Relaxed surfaces of Co5Al4Ge (P4/mmm)

Miller indices refer to the conventional cell with roughly a = 2.9 Å, c = 14.3 Å. A slab's termination, or an adsorbate's site, needn't be the most stable one. Unless it was free, the lattice is the bulk crystal's, which may come from another functional.

A (001) slab (16 Al, 20 Co and 4 Ge atoms), relaxed in r2SCAN:
40
Lattice="4.0627 0 0 0 4.0627 0 0 0 41.8822" pbc="T T F"
Ge 2.031 0 7.221
Co 0 0 8.394
Co 2.031 2.031 8.394
Al 0 2.031 9.717
Al 2.031 0 9.844
Co 0 0 11.194
Co 2.031 2.031 11.194
Al 2.031 0 12.591
Al 0 2.031 12.571
Co 0 0 13.979
Co 2.031 2.031 13.979
Al 2.031 0 15.365
Al 0 2.031 15.362
Co 0 0 16.771
Co 2.031 2.031 16.771
Al 2.031 0 18.121
Al 0 2.031 18.12
Co 0 0 19.602
Co 2.031 2.031 19.602
Ge 2.031 0 20.941
Ge 0 2.031 20.941
Co 0 0 22.28
Co 2.031 2.031 22.28
Al 2.031 0 23.762
Al 0 2.031 23.761
Co 0 0 25.111
Co 2.031 2.031 25.111
Al 2.031 0 26.52
Al 0 2.031 26.517
Co 0 0 27.903
Co 2.031 2.031 27.903
Al 2.031 0 29.31
Al 0 2.031 29.291
Co 0 0 30.689
Co 2.031 2.031 30.689
Al 0 2.031 32.039
Al 2.031 0 32.166
Co 0 0 33.489
Co 2.031 2.031 33.489
Ge 0 2.031 34.662

A (001) slab with H2O added as an adsorbate (32 Al, 40 Co, 8 Ge, 2 H and 1 O atoms), relaxed in r2SCAN with the first 70 atoms held:
83
Lattice="4.0627 4.0627 0 -4.0627 4.0627 0 0 0 41.8822" pbc="T T F"
Ge -2.031 4.063 5.971
Ge 2.031 4.063 5.971
Co 0 0 7.144
Co -2.031 2.031 7.144
Co 2.031 2.031 7.144
Co 0 4.063 7.144
Al 0 2.031 8.467
Al 0 6.094 8.467
Al -2.031 4.063 8.594
Al 2.031 4.063 8.594
Co 0 0 9.944
Co -2.031 2.031 9.944
Co 2.031 2.031 9.944
Co 0 4.063 9.944
Al 0 2.031 11.321
Al -2.031 4.063 11.341
Al 2.031 4.063 11.341
Al 0 6.094 11.321
Co 0 0 12.729
Co -2.031 2.031 12.729
Co 2.031 2.031 12.729
Co 0 4.063 12.729
Al 0 2.031 14.112
Al -2.031 4.063 14.115
Al 2.031 4.063 14.115
Al 0 6.094 14.112
Co 0 0 15.521
Co -2.031 2.031 15.521
Co 2.031 2.031 15.521
Co 0 4.063 15.521
Al 0 2.031 16.87
Al -2.031 4.063 16.871
Al 2.031 4.063 16.871
Al 0 6.094 16.87
Co 0 0 18.352
Co -2.031 2.031 18.352
Co 2.031 2.031 18.352
Co 0 4.063 18.352
Ge 0 2.031 19.691
Ge -2.031 4.063 19.691
Ge 2.031 4.063 19.691
Ge 0 6.094 19.691
Co 0 0 21.03
Co -2.031 2.031 21.03
Co 2.031 2.031 21.03
Co 0 4.063 21.03
Al 0 2.031 22.511
Al -2.031 4.063 22.512
Al 2.031 4.063 22.512
Al 0 6.094 22.511
Co 0 0 23.861
Co -2.031 2.031 23.861
Co 2.031 2.031 23.861
Co 0 4.063 23.861
Al 0 2.031 25.267
Al -2.031 4.063 25.27
Al 2.031 4.063 25.27
Al 0 6.094 25.267
Co 0 0 26.653
Co -2.031 2.031 26.653
Co 2.031 2.031 26.653
Co 0 4.063 26.653
Al 0 2.031 28.041
Al 0 6.094 28.041
Al -2.031 4.063 28.06
Al 2.031 4.063 28.06
Co 0 0 29.439
Co -2.031 2.031 29.439
Co 2.031 2.031 29.439
Co 0 4.063 29.439
Al 0 2.033 30.788
Al 0 6.093 30.789
Al -2.03 4.063 30.915
Al 2.029 4.063 30.914
Co -2.03 2.031 32.239
Co 2.032 2.033 32.239
Co 0 4.063 32.246
Co 4.061 4.064 32.234
Ge 0.001 2.025 33.418
Ge 0.002 6.102 33.415
H -2.089 4.095 34.851
O -2.472 4.123 35.736
H -1.724 4.291 36.316

A (001) slab with NH3 added as an adsorbate (32 Al, 40 Co, 8 Ge, 3 H and 1 N atoms, net moment 0.5 μB), relaxed in r2SCAN with the first 70 atoms held:
84
Lattice="4.0627 4.0627 0 -4.0627 4.0627 0 0 0 41.8822" pbc="T T F"
Ge -2.031 4.063 5.971
Ge 2.031 4.063 5.971
Co 0 0 7.144
Co -2.031 2.031 7.144
Co 2.031 2.031 7.144
Co 0 4.063 7.144
Al 0 2.031 8.467
Al 0 6.094 8.467
Al -2.031 4.063 8.594
Al 2.031 4.063 8.594
Co 0 0 9.944
Co -2.031 2.031 9.944
Co 2.031 2.031 9.944
Co 0 4.063 9.944
Al 0 2.031 11.321
Al -2.031 4.063 11.341
Al 2.031 4.063 11.341
Al 0 6.094 11.321
Co 0 0 12.729
Co -2.031 2.031 12.729
Co 2.031 2.031 12.729
Co 0 4.063 12.729
Al 0 2.031 14.112
Al -2.031 4.063 14.115
Al 2.031 4.063 14.115
Al 0 6.094 14.112
Co 0 0 15.521
Co -2.031 2.031 15.521
Co 2.031 2.031 15.521
Co 0 4.063 15.521
Al 0 2.031 16.87
Al -2.031 4.063 16.871
Al 2.031 4.063 16.871
Al 0 6.094 16.87
Co 0 0 18.352
Co -2.031 2.031 18.352
Co 2.031 2.031 18.352
Co 0 4.063 18.352
Ge 0 2.031 19.691
Ge -2.031 4.063 19.691
Ge 2.031 4.063 19.691
Ge 0 6.094 19.691
Co 0 0 21.03
Co -2.031 2.031 21.03
Co 2.031 2.031 21.03
Co 0 4.063 21.03
Al 0 2.031 22.511
Al -2.031 4.063 22.512
Al 2.031 4.063 22.512
Al 0 6.094 22.511
Co 0 0 23.861
Co -2.031 2.031 23.861
Co 2.031 2.031 23.861
Co 0 4.063 23.861
Al 0 2.031 25.267
Al -2.031 4.063 25.27
Al 2.031 4.063 25.27
Al 0 6.094 25.267
Co 0 0 26.653
Co -2.031 2.031 26.653
Co 2.031 2.031 26.653
Co 0 4.063 26.653
Al 0 2.031 28.041
Al 0 6.094 28.041
Al -2.031 4.063 28.06
Al 2.031 4.063 28.06
Co 0 0 29.439
Co -2.031 2.031 29.439
Co 2.031 2.031 29.439
Co 0 4.063 29.439
Al 0.001 2.03 30.816
Al 0.003 6.09 30.836
Al -2.031 4.063 30.941
Al 2.029 4.066 30.939
Co -2.024 2.033 32.311
Co 2.03 2.036 32.304
Co -0.001 4.054 32.306
Co 4.06 4.062 32.296
Ge -0.005 2.038 33.491
Ge 0.001 6.091 33.492
H -2.568 4.81 35.361
N 0.61 1.152 35.65
H -0.037 0.398 35.848
H 0.746 1.727 36.472

A (001) slab with NH3 added as an adsorbate (32 Al, 40 Co, 8 Ge, 3 H and 1 N atoms, net moment 0.5 μB), relaxed in r2SCAN with the first 70 atoms held:
84
Lattice="4.0627 4.0627 0 -4.0627 4.0627 0 0 0 41.8822" pbc="T T F"
Ge -2.031 4.063 5.971
Ge 2.031 4.063 5.971
Co 0 0 7.144
Co -2.031 2.031 7.144
Co 2.031 2.031 7.144
Co 0 4.063 7.144
Al 0 2.031 8.467
Al 0 6.094 8.467
Al -2.031 4.063 8.594
Al 2.031 4.063 8.594
Co 0 0 9.944
Co -2.031 2.031 9.944
Co 2.031 2.031 9.944
Co 0 4.063 9.944
Al 0 2.031 11.321
Al -2.031 4.063 11.341
Al 2.031 4.063 11.341
Al 0 6.094 11.321
Co 0 0 12.729
Co -2.031 2.031 12.729
Co 2.031 2.031 12.729
Co 0 4.063 12.729
Al 0 2.031 14.112
Al -2.031 4.063 14.115
Al 2.031 4.063 14.115
Al 0 6.094 14.112
Co 0 0 15.521
Co -2.031 2.031 15.521
Co 2.031 2.031 15.521
Co 0 4.063 15.521
Al 0 2.031 16.87
Al -2.031 4.063 16.871
Al 2.031 4.063 16.871
Al 0 6.094 16.87
Co 0 0 18.352
Co -2.031 2.031 18.352
Co 2.031 2.031 18.352
Co 0 4.063 18.352
Ge 0 2.031 19.691
Ge -2.031 4.063 19.691
Ge 2.031 4.063 19.691
Ge 0 6.094 19.691
Co 0 0 21.03
Co -2.031 2.031 21.03
Co 2.031 2.031 21.03
Co 0 4.063 21.03
Al 0 2.031 22.511
Al -2.031 4.063 22.512
Al 2.031 4.063 22.512
Al 0 6.094 22.511
Co 0 0 23.861
Co -2.031 2.031 23.861
Co 2.031 2.031 23.861
Co 0 4.063 23.861
Al 0 2.031 25.267
Al -2.031 4.063 25.27
Al 2.031 4.063 25.27
Al 0 6.094 25.267
Co 0 0 26.653
Co -2.031 2.031 26.653
Co 2.031 2.031 26.653
Co 0 4.063 26.653
Al 0 2.031 28.041
Al 0 6.094 28.041
Al -2.031 4.063 28.06
Al 2.031 4.063 28.06
Co 0 0 29.439
Co -2.031 2.031 29.439
Co 2.031 2.031 29.439
Co 0 4.063 29.439
Al -0.001 2.034 30.793
Al -0.005 6.093 30.814
Al -2.024 4.068 30.927
Al 2.033 4.06 30.921
Co 2.023 2.038 32.272
Co -4.058 4.066 32.272
Co 0.013 4.058 32.273
Co 2.03 6.093 32.269
Ge 0.017 2.032 33.44
Ge -0.02 6.085 33.452
H -1.262 3.39 35.449
N -0.882 2.468 35.64
H -1.655 1.818 35.721
H -0.343 2.485 36.497

A (001) slab (16 Al, 20 Co and 4 Ge atoms), relaxed in RPBE:
40
Lattice="4.1178 0 0 0 4.1178 0 0 0 42.4672" pbc="T T F"
Ge 2.059 0 7.198
Co 0 0 8.416
Co 2.059 2.059 8.416
Al 0 2.059 9.756
Al 2.059 0 9.884
Co 0 0 11.278
Co 2.059 2.059 11.278
Al 2.059 0 12.701
Al 0 2.059 12.682
Co 0 0 14.124
Co 2.059 2.059 14.124
Al 2.059 0 15.541
Al 0 2.059 15.538
Co 0 0 16.972
Co 2.059 2.059 16.972
Al 2.059 0 18.359
Al 0 2.059 18.358
Co 0 0 19.857
Co 2.059 2.059 19.857
Ge 2.059 0 21.234
Ge 0 2.059 21.233
Co 0 0 22.61
Co 2.059 2.059 22.61
Al 2.059 0 24.108
Al 0 2.059 24.107
Co 0 0 25.495
Co 2.059 2.059 25.495
Al 2.059 0 26.929
Al 0 2.059 26.926
Co 0 0 28.343
Co 2.059 2.059 28.343
Al 2.059 0 29.785
Al 0 2.059 29.765
Co 0 0 31.189
Co 2.059 2.059 31.189
Al 0 2.059 32.584
Al 2.059 0 32.712
Co 0 0 34.053
Co 2.059 2.059 34.053
Ge 0 2.059 35.269

A (001) slab with H added as an adsorbate (32 Al, 40 Co, 8 Ge and 1 H atoms, net moment 0.3 μB), relaxed in RPBE with the first 70 atoms held:
81
Lattice="4.1178 4.1178 0 -4.1178 4.1178 0 0 0 42.4672" pbc="T T F"
Ge -2.059 4.118 5.948
Ge 2.059 4.118 5.948
Co 0 0 7.166
Co -2.059 2.059 7.166
Co 2.059 2.059 7.166
Co 0 4.118 7.166
Al 0 2.059 8.506
Al 0 6.177 8.506
Al -2.059 4.118 8.634
Al 2.059 4.118 8.634
Co 0 0 10.028
Co -2.059 2.059 10.028
Co 2.059 2.059 10.028
Co 0 4.118 10.028
Al 0 2.059 11.432
Al 0 6.177 11.432
Al -2.059 4.118 11.451
Al 2.059 4.118 11.451
Co 0 0 12.874
Co -2.059 2.059 12.874
Co 2.059 2.059 12.874
Co 0 4.118 12.874
Al 0 2.059 14.288
Al -2.059 4.118 14.291
Al 2.059 4.118 14.291
Al 0 6.177 14.288
Co 0 0 15.722
Co -2.059 2.059 15.722
Co 2.059 2.059 15.722
Co 0 4.118 15.722
Al 0 2.059 17.108
Al -2.059 4.118 17.109
Al 2.059 4.118 17.109
Al 0 6.177 17.108
Co 0 0 18.607
Co -2.059 2.059 18.607
Co 2.059 2.059 18.607
Co 0 4.118 18.607
Ge 0 2.059 19.983
Ge -2.059 4.118 19.984
Ge 2.059 4.118 19.984
Ge 0 6.177 19.983
Co 0 0 21.36
Co -2.059 2.059 21.36
Co 2.059 2.059 21.36
Co 0 4.118 21.36
Al 0 2.059 22.857
Al -2.059 4.118 22.858
Al 2.059 4.118 22.858
Al 0 6.177 22.857
Co 0 0 24.245
Co -2.059 2.059 24.245
Co 2.059 2.059 24.245
Co 0 4.118 24.245
Al 0 2.059 25.676
Al -2.059 4.118 25.679
Al 2.059 4.118 25.679
Al 0 6.177 25.676
Co 0 0 27.093
Co -2.059 2.059 27.093
Co 2.059 2.059 27.093
Co 0 4.118 27.093
Al 0 2.059 28.515
Al -2.059 4.118 28.535
Al 2.059 4.118 28.535
Al 0 6.177 28.515
Co 0 0 29.939
Co -2.059 2.059 29.939
Co 2.059 2.059 29.939
Co 0 4.118 29.939
Al -0.003 2.062 31.334
Al -0.008 6.185 31.336
Al -2.049 4.108 31.396
Al 2.067 4.109 31.446
Co 0.014 4.127 32.794
Co 2.049 6.163 32.794
Co -4.072 4.13 32.851
Co -2.071 6.131 32.851
H -2.527 4.586 33.312
Ge -0.073 2.132 34.077
Ge 0.013 6.163 34.057

A (001) slab with H added as an adsorbate (32 Al, 40 Co, 8 Ge and 1 H atoms), relaxed in RPBE with the first 70 atoms held:
81
Lattice="4.1178 4.1178 0 -4.1178 4.1178 0 0 0 42.4672" pbc="T T F"
Ge -2.059 4.118 5.948
Ge 2.059 4.118 5.948
Co 0 0 7.166
Co -2.059 2.059 7.166
Co 2.059 2.059 7.166
Co 0 4.118 7.166
Al 0 2.059 8.506
Al 0 6.177 8.506
Al -2.059 4.118 8.634
Al 2.059 4.118 8.634
Co 0 0 10.028
Co -2.059 2.059 10.028
Co 2.059 2.059 10.028
Co 0 4.118 10.028
Al 0 2.059 11.432
Al 0 6.177 11.432
Al -2.059 4.118 11.451
Al 2.059 4.118 11.451
Co 0 0 12.874
Co -2.059 2.059 12.874
Co 2.059 2.059 12.874
Co 0 4.118 12.874
Al 0 2.059 14.288
Al -2.059 4.118 14.291
Al 2.059 4.118 14.291
Al 0 6.177 14.288
Co 0 0 15.722
Co -2.059 2.059 15.722
Co 2.059 2.059 15.722
Co 0 4.118 15.722
Al 0 2.059 17.108
Al -2.059 4.118 17.109
Al 2.059 4.118 17.109
Al 0 6.177 17.108
Co 0 0 18.607
Co -2.059 2.059 18.607
Co 2.059 2.059 18.607
Co 0 4.118 18.607
Ge 0 2.059 19.983
Ge -2.059 4.118 19.984
Ge 2.059 4.118 19.984
Ge 0 6.177 19.983
Co 0 0 21.36
Co -2.059 2.059 21.36
Co 2.059 2.059 21.36
Co 0 4.118 21.36
Al 0 2.059 22.857
Al -2.059 4.118 22.858
Al 2.059 4.118 22.858
Al 0 6.177 22.857
Co 0 0 24.245
Co -2.059 2.059 24.245
Co 2.059 2.059 24.245
Co 0 4.118 24.245
Al 0 2.059 25.676
Al -2.059 4.118 25.679
Al 2.059 4.118 25.679
Al 0 6.177 25.676
Co 0 0 27.093
Co -2.059 2.059 27.093
Co 2.059 2.059 27.093
Co 0 4.118 27.093
Al 0 2.059 28.515
Al -2.059 4.118 28.535
Al 2.059 4.118 28.535
Al 0 6.177 28.515
Co 0 0 29.939
Co -2.059 2.059 29.939
Co 2.059 2.059 29.939
Co 0 4.118 29.939
Al 0.012 2.059 31.336
Al -0.012 6.177 31.336
Al -2.059 4.125 31.446
Al 2.059 4.11 31.446
Co 0 0 32.794
Co -2.059 2.059 32.758
Co 2.059 2.059 32.829
Co 0 4.118 32.794
Ge -0.046 2.059 34.048
Ge 0.046 6.176 34.048
H 2.059 2.059 34.36

A (001) slab with H added as an adsorbate (32 Al, 40 Co, 8 Ge and 1 H atoms, net moment 0.3 μB), relaxed in RPBE with the first 70 atoms held:
81
Lattice="4.1178 4.1178 0 -4.1178 4.1178 0 0 0 42.4672" pbc="T T F"
Ge -2.059 4.118 5.948
Ge 2.059 4.118 5.948
Co 0 0 7.166
Co -2.059 2.059 7.166
Co 2.059 2.059 7.166
Co 0 4.118 7.166
Al 0 2.059 8.506
Al 0 6.177 8.506
Al -2.059 4.118 8.634
Al 2.059 4.118 8.634
Co 0 0 10.028
Co -2.059 2.059 10.028
Co 2.059 2.059 10.028
Co 0 4.118 10.028
Al 0 2.059 11.432
Al 0 6.177 11.432
Al -2.059 4.118 11.451
Al 2.059 4.118 11.451
Co 0 0 12.874
Co -2.059 2.059 12.874
Co 2.059 2.059 12.874
Co 0 4.118 12.874
Al 0 2.059 14.288
Al -2.059 4.118 14.291
Al 2.059 4.118 14.291
Al 0 6.177 14.288
Co 0 0 15.722
Co -2.059 2.059 15.722
Co 2.059 2.059 15.722
Co 0 4.118 15.722
Al 0 2.059 17.108
Al -2.059 4.118 17.109
Al 2.059 4.118 17.109
Al 0 6.177 17.108
Co 0 0 18.607
Co -2.059 2.059 18.607
Co 2.059 2.059 18.607
Co 0 4.118 18.607
Ge 0 2.059 19.983
Ge -2.059 4.118 19.984
Ge 2.059 4.118 19.984
Ge 0 6.177 19.983
Co 0 0 21.36
Co -2.059 2.059 21.36
Co 2.059 2.059 21.36
Co 0 4.118 21.36
Al 0 2.059 22.857
Al -2.059 4.118 22.858
Al 2.059 4.118 22.858
Al 0 6.177 22.857
Co 0 0 24.245
Co -2.059 2.059 24.245
Co 2.059 2.059 24.245
Co 0 4.118 24.245
Al 0 2.059 25.676
Al -2.059 4.118 25.679
Al 2.059 4.118 25.679
Al 0 6.177 25.676
Co 0 0 27.093
Co -2.059 2.059 27.093
Co 2.059 2.059 27.093
Co 0 4.118 27.093
Al 0 2.059 28.515
Al -2.059 4.118 28.535
Al 2.059 4.118 28.535
Al 0 6.177 28.515
Co 0 0 29.939
Co -2.059 2.059 29.939
Co 2.059 2.059 29.939
Co 0 4.118 29.939
Al 0 2.059 31.34
Al -2.059 4.118 31.32
Al 0 6.177 31.34
Al 2.059 4.118 31.491
Co -2.059 2.13 32.84
Co -4.047 4.118 32.84
Co -0.071 4.118 32.84
Co -2.059 6.106 32.84
H -2.059 4.118 33.197
Ge 0 2.059 34.077
Ge 0 6.177 34.077

A (001) slab with Cl added as an adsorbate (32 Al, 1 Cl, 40 Co and 8 Ge atoms), relaxed in RPBE with the first 70 atoms held:
81
Lattice="4.1178 4.1178 0 -4.1178 4.1178 0 0 0 42.4672" pbc="T T F"
Ge -2.059 4.118 5.948
Ge 2.059 4.118 5.948
Co 0 0 7.166
Co -2.059 2.059 7.166
Co 2.059 2.059 7.166
Co 0 4.118 7.166
Al 0 2.059 8.506
Al 0 6.177 8.506
Al -2.059 4.118 8.634
Al 2.059 4.118 8.634
Co 0 0 10.028
Co -2.059 2.059 10.028
Co 2.059 2.059 10.028
Co 0 4.118 10.028
Al 0 2.059 11.432
Al 0 6.177 11.432
Al -2.059 4.118 11.451
Al 2.059 4.118 11.451
Co 0 0 12.874
Co -2.059 2.059 12.874
Co 2.059 2.059 12.874
Co 0 4.118 12.874
Al 0 2.059 14.288
Al -2.059 4.118 14.291
Al 2.059 4.118 14.291
Al 0 6.177 14.288
Co 0 0 15.722
Co -2.059 2.059 15.722
Co 2.059 2.059 15.722
Co 0 4.118 15.722
Al 0 2.059 17.108
Al -2.059 4.118 17.109
Al 2.059 4.118 17.109
Al 0 6.177 17.108
Co 0 0 18.607
Co -2.059 2.059 18.607
Co 2.059 2.059 18.607
Co 0 4.118 18.607
Ge 0 2.059 19.983
Ge -2.059 4.118 19.984
Ge 2.059 4.118 19.984
Ge 0 6.177 19.983
Co 0 0 21.36
Co -2.059 2.059 21.36
Co 2.059 2.059 21.36
Co 0 4.118 21.36
Al 0 2.059 22.857
Al -2.059 4.118 22.858
Al 2.059 4.118 22.858
Al 0 6.177 22.857
Co 0 0 24.245
Co -2.059 2.059 24.245
Co 2.059 2.059 24.245
Co 0 4.118 24.245
Al 0 2.059 25.676
Al -2.059 4.118 25.679
Al 2.059 4.118 25.679
Al 0 6.177 25.676
Co 0 0 27.093
Co -2.059 2.059 27.093
Co 2.059 2.059 27.093
Co 0 4.118 27.093
Al 0 2.059 28.515
Al -2.059 4.118 28.535
Al 2.059 4.118 28.535
Al 0 6.177 28.515
Co 0 0 29.939
Co -2.059 2.059 29.939
Co 2.059 2.059 29.939
Co 0 4.118 29.939
Al 0 2.059 31.344
Al 0 6.177 31.344
Al -2.059 4.118 31.475
Al 2.059 4.118 31.475
Co 0 0.018 32.812
Co -2.041 2.059 32.812
Co 2.041 2.059 32.812
Co 0 4.1 32.812
Ge 0 6.177 34.003
Ge 0 2.059 34.144
Cl 0 2.059 36.358

A (001) slab with CO added as an adsorbate (32 Al, 1 C, 40 Co, 8 Ge and 1 O atoms, net moment 0.2 μB), relaxed in RPBE with the first 70 atoms held:
82
Lattice="4.1178 4.1178 0 -4.1178 4.1178 0 0 0 42.4672" pbc="T T F"
Ge -2.059 4.118 5.948
Ge 2.059 4.118 5.948
Co 0 0 7.166
Co -2.059 2.059 7.166
Co 2.059 2.059 7.166
Co 0 4.118 7.166
Al 0 2.059 8.506
Al 0 6.177 8.506
Al -2.059 4.118 8.634
Al 2.059 4.118 8.634
Co 0 0 10.028
Co -2.059 2.059 10.028
Co 2.059 2.059 10.028
Co 0 4.118 10.028
Al 0 2.059 11.432
Al 0 6.177 11.432
Al -2.059 4.118 11.451
Al 2.059 4.118 11.451
Co 0 0 12.874
Co -2.059 2.059 12.874
Co 2.059 2.059 12.874
Co 0 4.118 12.874
Al 0 2.059 14.288
Al -2.059 4.118 14.291
Al 2.059 4.118 14.291
Al 0 6.177 14.288
Co 0 0 15.722
Co -2.059 2.059 15.722
Co 2.059 2.059 15.722
Co 0 4.118 15.722
Al 0 2.059 17.108
Al -2.059 4.118 17.109
Al 2.059 4.118 17.109
Al 0 6.177 17.108
Co 0 0 18.607
Co -2.059 2.059 18.607
Co 2.059 2.059 18.607
Co 0 4.118 18.607
Ge 0 2.059 19.983
Ge -2.059 4.118 19.984
Ge 2.059 4.118 19.984
Ge 0 6.177 19.983
Co 0 0 21.36
Co -2.059 2.059 21.36
Co 2.059 2.059 21.36
Co 0 4.118 21.36
Al 0 2.059 22.857
Al -2.059 4.118 22.858
Al 2.059 4.118 22.858
Al 0 6.177 22.857
Co 0 0 24.245
Co -2.059 2.059 24.245
Co 2.059 2.059 24.245
Co 0 4.118 24.245
Al 0 2.059 25.676
Al -2.059 4.118 25.679
Al 2.059 4.118 25.679
Al 0 6.177 25.676
Co 0 0 27.093
Co -2.059 2.059 27.093
Co 2.059 2.059 27.093
Co 0 4.118 27.093
Al 0 2.059 28.515
Al -2.059 4.118 28.535
Al 2.059 4.118 28.535
Al 0 6.177 28.515
Co 0 0 29.939
Co -2.059 2.059 29.939
Co 2.059 2.059 29.939
Co 0 4.118 29.939
Al -0.035 2.048 31.338
Al 0.035 6.164 31.337
Al -2.058 4.111 31.428
Al 2.058 4.166 31.435
Co 2.059 2.092 32.676
Co 0.017 4.084 32.782
Co -0.017 8.202 32.78
Co -2.06 2.184 33.034
Ge 0.216 1.954 34.056
Ge -0.214 6.072 34.056
C -2.052 2.85 34.678
O -2.045 3.294 35.765

A (001) slab with CO added as an adsorbate (32 Al, 1 C, 40 Co, 8 Ge and 1 O atoms, net moment 0.2 μB), relaxed in RPBE with the first 70 atoms held:
82
Lattice="4.1178 4.1178 0 -4.1178 4.1178 0 0 0 42.4672" pbc="T T F"
Ge -2.059 4.118 5.948
Ge 2.059 4.118 5.948
Co 0 0 7.166
Co -2.059 2.059 7.166
Co 2.059 2.059 7.166
Co 0 4.118 7.166
Al 0 2.059 8.506
Al 0 6.177 8.506
Al -2.059 4.118 8.634
Al 2.059 4.118 8.634
Co 0 0 10.028
Co -2.059 2.059 10.028
Co 2.059 2.059 10.028
Co 0 4.118 10.028
Al 0 2.059 11.432
Al 0 6.177 11.432
Al -2.059 4.118 11.451
Al 2.059 4.118 11.451
Co 0 0 12.874
Co -2.059 2.059 12.874
Co 2.059 2.059 12.874
Co 0 4.118 12.874
Al 0 2.059 14.288
Al -2.059 4.118 14.291
Al 2.059 4.118 14.291
Al 0 6.177 14.288
Co 0 0 15.722
Co -2.059 2.059 15.722
Co 2.059 2.059 15.722
Co 0 4.118 15.722
Al 0 2.059 17.108
Al -2.059 4.118 17.109
Al 2.059 4.118 17.109
Al 0 6.177 17.108
Co 0 0 18.607
Co -2.059 2.059 18.607
Co 2.059 2.059 18.607
Co 0 4.118 18.607
Ge 0 2.059 19.983
Ge -2.059 4.118 19.984
Ge 2.059 4.118 19.984
Ge 0 6.177 19.983
Co 0 0 21.36
Co -2.059 2.059 21.36
Co 2.059 2.059 21.36
Co 0 4.118 21.36
Al 0 2.059 22.857
Al -2.059 4.118 22.858
Al 2.059 4.118 22.858
Al 0 6.177 22.857
Co 0 0 24.245
Co -2.059 2.059 24.245
Co 2.059 2.059 24.245
Co 0 4.118 24.245
Al 0 2.059 25.676
Al -2.059 4.118 25.679
Al 2.059 4.118 25.679
Al 0 6.177 25.676
Co 0 0 27.093
Co -2.059 2.059 27.093
Co 2.059 2.059 27.093
Co 0 4.118 27.093
Al 0 2.059 28.515
Al -2.059 4.118 28.535
Al 2.059 4.118 28.535
Al 0 6.177 28.515
Co 0 0 29.939
Co -2.059 2.059 29.939
Co 2.059 2.059 29.939
Co 0 4.118 29.939
Al -0.037 6.214 31.329
Al 0.008 2.051 31.358
Al -2.051 4.11 31.398
Al 2.101 4.076 31.45
Co 0.041 4.153 32.721
Co 2.024 6.136 32.721
Co -3.982 4.216 32.951
Co -2.157 6.041 32.951
Ge 0.024 6.153 33.989
Ge -0.341 2.4 34.217
C -2.808 4.867 34.352
O -2.494 4.553 35.465

A (001) slab (8 Al, 10 Co and 2 Ge atoms, net moment 0.5 μB), relaxed in r2SCAN with the first 13 atoms held:
20
Lattice="2.8728 0 0 0 2.8728 0 0 0 40.5432" pbc="T T F"
Al 1.436 1.436 12.585
Co 0 0 13.976
Al 1.436 1.436 15.366
Co 0 0 16.77
Al 1.436 1.436 18.121
Co 0 0 19.602
Ge 1.436 1.436 20.941
Co 0 0 22.28
Al 1.436 1.436 23.762
Co 0 0 25.112
Al 1.436 1.436 26.517
Co 0 0 27.907
Al 1.436 1.436 29.297
Ge 1.436 1.436 6.899
Co 0 0 8.334
Al 1.436 1.436 9.757
Co 0 0 11.184
Co 0 0 30.696
Al 1.436 1.436 32.136
Co 0 0 33.638

A (110) slab (48 Al, 60 Co and 12 Ge atoms), relaxed in r2SCAN:
120
Lattice="4.0627 0 0 0 27.8622 0 0 0 24.1767" pbc="T T F"
Ge 2.031 6.966 6.715
Ge 2.031 20.897 6.715
Co 0 0 7.05
Al 2.031 1.403 7.019
Al 2.031 4.199 7.018
Al 2.031 9.733 7.018
Al 2.031 12.528 7.019
Co 0 13.931 7.05
Al 2.031 15.334 7.019
Al 2.031 18.13 7.018
Al 2.031 23.664 7.018
Al 2.031 26.459 7.019
Co 0 2.808 7.053
Co 0 5.648 7.066
Co 0 8.283 7.066
Co 0 11.123 7.053
Co 0 16.739 7.053
Co 0 19.579 7.066
Co 0 22.214 7.066
Co 0 25.055 7.053
Al 0 1.395 9.038
Al 0 4.167 9.029
Ge 0 6.966 8.993
Al 0 9.764 9.029
Al 0 12.536 9.038
Al 0 15.326 9.038
Al 0 18.098 9.029
Ge 0 20.897 8.993
Al 0 23.696 9.029
Al 0 26.467 9.038
Co 2.031 0 9.102
Co 2.031 2.8 9.102
Co 2.031 5.641 9.083
Co 2.031 8.29 9.083
Co 2.031 11.131 9.102
Co 2.031 13.931 9.102
Co 2.031 16.732 9.102
Co 2.031 19.572 9.083
Co 2.031 22.222 9.083
Co 2.031 25.062 9.102
Co 0 0 11.082
Al 2.031 1.395 11.087
Co 0 2.802 11.083
Al 2.031 4.169 11.077
Co 0 5.631 11.073
Ge 2.031 6.966 11.075
Co 0 8.3 11.073
Al 2.031 9.762 11.077
Co 0 11.129 11.083
Al 2.031 12.536 11.087
Co 0 13.931 11.082
Al 2.031 15.326 11.087
Co 0 16.733 11.083
Al 2.031 18.1 11.077
Co 0 19.562 11.073
Ge 2.031 20.897 11.075
Co 0 22.231 11.073
Al 2.031 23.693 11.077
Co 0 25.06 11.083
Al 2.031 26.468 11.087
Co 2.031 0 13.094
Al 0 1.395 13.09
Co 2.031 2.802 13.094
Al 0 4.169 13.099
Co 2.031 5.631 13.103
Ge 0 6.966 13.102
Co 2.031 8.3 13.103
Al 0 9.762 13.099
Co 2.031 11.129 13.094
Al 0 12.536 13.09
Co 2.031 13.931 13.094
Al 0 15.326 13.09
Co 2.031 16.733 13.094
Al 0 18.1 13.099
Co 2.031 19.562 13.103
Ge 0 20.897 13.102
Co 2.031 22.231 13.103
Al 0 23.693 13.099
Co 2.031 25.06 13.094
Al 0 26.468 13.09
Co 0 0 15.075
Al 2.031 1.395 15.139
Co 0 2.8 15.075
Al 2.031 4.167 15.148
Co 0 5.641 15.094
Co 0 8.29 15.094
Al 2.031 9.764 15.148
Co 0 11.131 15.075
Al 2.031 12.536 15.139
Co 0 13.931 15.075
Al 2.031 15.326 15.139
Co 0 16.732 15.075
Al 2.031 18.098 15.148
Co 0 19.572 15.094
Co 0 22.222 15.094
Al 2.031 23.696 15.148
Co 0 25.062 15.075
Al 2.031 26.467 15.139
Ge 2.031 6.966 15.184
Ge 2.031 20.897 15.184
Co 2.031 0 17.127
Co 2.031 2.808 17.123
Co 2.031 5.648 17.111
Co 2.031 8.283 17.111
Co 2.031 11.123 17.123
Co 2.031 13.931 17.127
Co 2.031 16.739 17.123
Co 2.031 19.579 17.111
Co 2.031 22.214 17.111
Co 2.031 25.055 17.123
Al 0 1.403 17.157
Al 0 4.199 17.159
Al 0 9.733 17.159
Al 0 12.528 17.157
Al 0 15.334 17.157
Al 0 18.13 17.159
Al 0 23.664 17.159
Al 0 26.459 17.157
Ge 0 6.966 17.462
Ge 0 20.897 17.462
